Relaxed crystal structures

Ti6C2O (C2/m), relaxed in r2SCAN:
{"group": "C2/m", "cell": {"a": 5.337, "b": 8.974, "c": 5.256, "beta": 113.55}, "sites": [["Ti", "4i", 0.2622, 0, 0.2392], ["Ti", "8j", 0.2607, 0.3324, 0.2409], ["C", "4g", 0, 0.1667, 0], ["O", "2b", 0, 0.5, 0]]}

Ti2C (R-3m), no spin, relaxed in r2SCAN:
{"group": "R-3m", "cell": {"a": 3.079, "c": 14.47}, "sites": [["Ti", "6c", 0, 0, 0.2549], ["C", "3a", 0, 0, 0]]}
